Relaxed structures: C2/m TaTe2(20-1) on C2/c Ta2O5(100)

3 cells of TaTe2(20-1) on 4 of Ta2O5(100), with [010] along [001]; the film is strained by +0.1% and +0.0% in the plane and +0.2% along its normal. The learned potential PET-MAD placed the film on the substrate, for up to three pairs of terminations. DFT then relaxed up to 6 Å on each side of the interface, with the rest of the substrate held and the rest of the film rigid, and the same atoms of each slab alone.

The interface (120 O, 66 Ta and 36 Te atoms), relaxed in r2SCAN+rVV10:
222
Lattice="0 11.0218 0 -9.6756 -5.5109 0 0 0 44.8" pbc="T T F"
O -9.538 -0.369 6.937
O -4.7 -0.369 6.937
O -4.986 2.387 6.935
O -0.148 2.388 6.935
O -9.538 5.141 6.937
O -4.7 5.141 6.937
O -4.986 7.898 6.935
O -0.148 7.898 6.935
O -7.406 -3.392 7.75
Ta -8.602 -1.865 7.744
Ta -3.764 -1.865 7.744
O -7.12 -0.635 7.749
O -2.282 -0.635 7.749
Ta -5.921 0.892 7.743
Ta -1.083 0.892 7.743
O -7.406 2.119 7.75
O -2.568 2.119 7.75
Ta -8.602 3.646 7.744
Ta -3.764 3.646 7.744
O -7.12 4.876 7.749
O -2.282 4.876 7.749
Ta -5.921 6.403 7.743
Ta -1.083 6.403 7.743
O -2.568 7.63 7.75
O -9.184 -1.774 9.54
O -4.346 -1.774 9.54
O -5.333 0.986 9.538
O -0.495 0.986 9.538
O -9.184 3.737 9.54
O -4.346 3.737 9.54
O -5.333 6.497 9.538
O -0.495 6.497 9.538
O -6.977 -2.647 10.877
O -7.536 0.108 10.878
O -2.699 0.109 10.878
O -6.977 2.864 10.877
O -2.139 2.864 10.877
O -7.536 5.619 10.878
O -2.699 5.619 10.878
O -2.139 8.375 10.877
Ta -8.48 -1.416 11.272
Ta -3.643 -1.416 11.272
Ta -6.031 1.339 11.271
Ta -1.194 1.339 11.271
Ta -8.48 4.095 11.272
Ta -3.643 4.095 11.272
Ta -6.031 6.85 11.271
Ta -1.194 6.85 11.271
O -9.328 -3.22 12.086
O -5.186 -0.465 12.086
O -9.328 2.291 12.086
O -4.49 2.291 12.086
O -5.186 5.046 12.086
O -0.348 5.046 12.086
O -4.49 7.802 12.086
O -0.348 10.557 12.086
O -7.604 -1.535 13.19
O -2.767 -1.535 13.19
O -6.909 1.221 13.19
O -2.071 1.221 13.19
O -7.604 3.976 13.19
O -2.767 3.976 13.19
O -6.909 6.732 13.19
O -2.071 6.731 13.19
Ta -8.444 -3.323 14.007
Ta -6.069 -0.568 14.007
Ta -1.231 -0.568 14.007
Ta -8.444 2.188 14.007
Ta -3.607 2.188 14.007
Ta -6.069 4.943 14.007
Ta -1.231 4.943 14.007
Ta -3.607 7.699 14.007
O -9.402 -4.852 14.393
O -5.111 -2.096 14.393
O -9.402 0.659 14.393
O -4.565 0.659 14.393
O -5.111 3.414 14.393
O -0.273 3.415 14.393
O -4.565 6.17 14.393
O -0.273 8.925 14.393
O -7.717 -2.963 15.738
O -6.797 -0.207 15.738
O -1.959 -0.207 15.738
O -7.717 2.548 15.738
O -2.879 2.548 15.738
O -6.797 5.304 15.738
O -1.959 5.304 15.738
O -2.879 8.059 15.738
O -9.402 -1.074 17.083
O -4.565 -1.074 17.083
O -5.111 1.682 17.083
O -0.273 1.682 17.083
O -9.402 4.437 17.083
O -4.565 4.437 17.083
O -5.111 7.193 17.083
O -0.273 7.193 17.083
Ta -8.444 -2.603 17.469
Ta -6.069 0.153 17.469
Ta -1.231 0.153 17.469
Ta -8.444 2.908 17.469
Ta -3.607 2.908 17.469
Ta -6.069 5.664 17.469
Ta -1.231 5.664 17.469
Ta -3.607 8.419 17.469
O -6.909 -1.635 18.286
O -7.604 1.12 18.286
O -2.767 1.12 18.286
O -6.909 3.876 18.286
O -2.071 3.876 18.286
O -7.604 6.631 18.286
O -2.767 6.631 18.286
O -2.071 9.387 18.286
O -9.324 -2.7 19.393
O -5.186 0.055 19.39
O -0.349 0.056 19.392
O -9.326 2.81 19.391
O -4.488 2.811 19.398
O -5.186 5.563 19.397
O -0.348 5.564 19.392
O -4.489 8.316 19.388
Ta -8.486 -4.497 20.209
Ta -6.033 -1.746 20.192
Ta -8.481 1.013 20.204
Ta -3.644 1.013 20.206
Ta -6.028 3.771 20.219
Ta -1.189 3.771 20.212
Ta -3.642 6.522 20.203
Ta -1.19 9.28 20.208
O -6.977 -3.273 20.598
O -7.536 -0.516 20.594
O -2.695 -0.514 20.594
O -6.98 2.24 20.599
O -2.133 2.24 20.592
O -7.542 4.996 20.592
O -2.694 4.994 20.6
O -2.138 7.753 20.593
O -9.19 -4.149 21.947
O -5.298 -1.392 21.909
O -9.211 1.367 21.928
O -4.331 1.366 21.942
O -0.472 4.113 21.947
O -4.335 6.87 21.937
O -0.481 9.638 21.938
O -5.361 4.12 21.96
O -7.098 0.245 23.583
Ta -8.597 -4.035 23.736
O -7.418 -2.503 23.669
Ta -5.918 -1.281 23.683
O -2.257 0.241 23.72
Ta -8.596 1.463 23.71
Ta -3.738 1.482 23.733
O -7.428 2.997 23.696
O -2.564 3.015 23.664
Ta -1.053 4.226 23.74
O -7.093 5.78 23.717
O -2.225 5.755 23.696
Ta -3.733 6.974 23.724
O -2.561 8.511 23.668
Ta -1.069 9.734 23.731
Ta -5.94 4.229 23.767
O -4.991 -2.809 24.476
O -9.466 -0.063 24.542
O -4.691 -0.052 24.495
O -5.014 2.685 24.506
O -9.491 5.445 24.535
O -4.641 5.441 24.495
O -0.168 8.204 24.519
O -0.16 2.696 24.567
Te -3.343 -1.085 27.244
Te -6.505 0.71 27.224
Te -3.317 2.461 27.233
Te -6.49 4.332 27.223
Te -6.515 -2.91 27.273
Te -3.44 6.257 27.452
Te -0.095 0.723 27.841
Te -0.109 4.395 27.843
Te -0.1 8.055 27.878
Ta -7.172 6.202 29.127
Ta -7.193 -1.066 29.213
Ta -4.41 0.709 29.232
Ta -7.17 2.495 29.191
Ta -4.403 4.081 29.194
Ta -4.407 8.371 29.242
Ta -1.64 2.511 29.336
Ta -1.646 9.931 29.336
Ta -1.634 6.207 29.375
Te -8.717 -2.964 30.67
Te -8.735 0.732 30.724
Te -8.714 4.396 30.652
Te -5.328 6.218 30.987
Te -5.437 -1.07 31.225
Te -5.421 2.513 31.204
Te -2.37 4.35 31.24
Te -2.364 8.097 31.246
Te -2.359 0.714 31.271
Te -9.572 -4.762 34.051
Te -6.517 -2.928 34.114
Te -9.572 -1.088 34.051
Te -6.517 0.746 34.114
Te -9.572 2.586 34.051
Te -6.517 4.42 34.114
Te -3.164 -1.089 34.595
Te -3.164 2.585 34.595
Te -3.164 6.259 34.595
Ta -7.498 -1.093 36.025
Ta -7.498 2.581 36.025
Ta -0.577 2.583 35.966
Ta -7.498 6.255 36.025
Ta -0.577 6.257 35.966
Ta -0.577 9.931 35.966
Ta -4.715 0.742 36.087
Ta -4.715 4.415 36.087
Ta -4.715 8.089 36.087
Te -2.128 0.745 37.492
Te -2.128 4.419 37.492
Te -2.128 8.093 37.492
Te -8.474 -2.931 37.955
Te -5.398 -1.092 37.999
Te -8.474 0.743 37.955
Te -5.398 2.582 37.999
Te -8.474 4.417 37.955
Te -5.398 6.255 37.999

The strained slab of C2/m TaTe2(20-1) alone (18 Ta and 36 Te atoms), relaxed in r2SCAN+rVV10:
54
Lattice="0 11.0218 0 -9.6756 -5.5109 0 0 0 24" pbc="T T F"
Te -3.364 -1.061 6.627
Te -6.491 0.712 6.636
Te -3.374 2.497 6.648
Te -6.49 -2.908 6.652
Te -6.476 4.339 6.656
Te -3.474 6.237 6.855
Te -0.091 0.72 7.169
Te -0.097 4.394 7.205
Te -0.103 8.065 7.193
Ta -7.191 6.22 8.529
Ta -7.186 -1.083 8.61
Ta -4.414 0.678 8.649
Ta -7.199 2.49 8.593
Ta -4.408 4.098 8.64
Ta -4.413 8.389 8.643
Ta -1.637 2.509 8.706
Ta -1.615 6.232 8.732
Ta -1.641 9.94 8.703
Te -8.723 -2.955 10.07
Te -8.735 0.725 10.117
Te -8.731 4.407 10.059
Te -5.337 6.235 10.396
Te -5.438 -1.074 10.64
Te -2.345 0.714 10.647
Te -5.436 2.508 10.606
Te -2.342 4.358 10.609
Te -2.356 8.1 10.614
Te -9.596 -4.761 13.436
Te -9.596 -1.087 13.436
Te -9.596 2.587 13.436
Te -6.54 -2.926 13.498
Te -6.54 0.748 13.498
Te -6.54 4.421 13.498
Te -3.188 -1.088 13.98
Te -3.188 2.586 13.98
Te -3.188 6.26 13.98
Ta -7.522 -1.092 15.41
Ta -7.522 2.582 15.41
Ta -0.601 2.584 15.351
Ta -7.522 6.256 15.41
Ta -0.601 6.258 15.351
Ta -0.601 9.932 15.351
Ta -4.739 0.743 15.472
Ta -4.739 4.417 15.472
Ta -4.739 8.091 15.472
Te -2.152 0.746 16.877
Te -2.152 4.42 16.877
Te -2.152 8.094 16.877
Te -8.497 -2.93 17.34
Te -8.497 0.744 17.34
Te -8.497 4.418 17.34
Te -5.422 -1.091 17.384
Te -5.422 2.583 17.384
Te -5.422 6.257 17.384
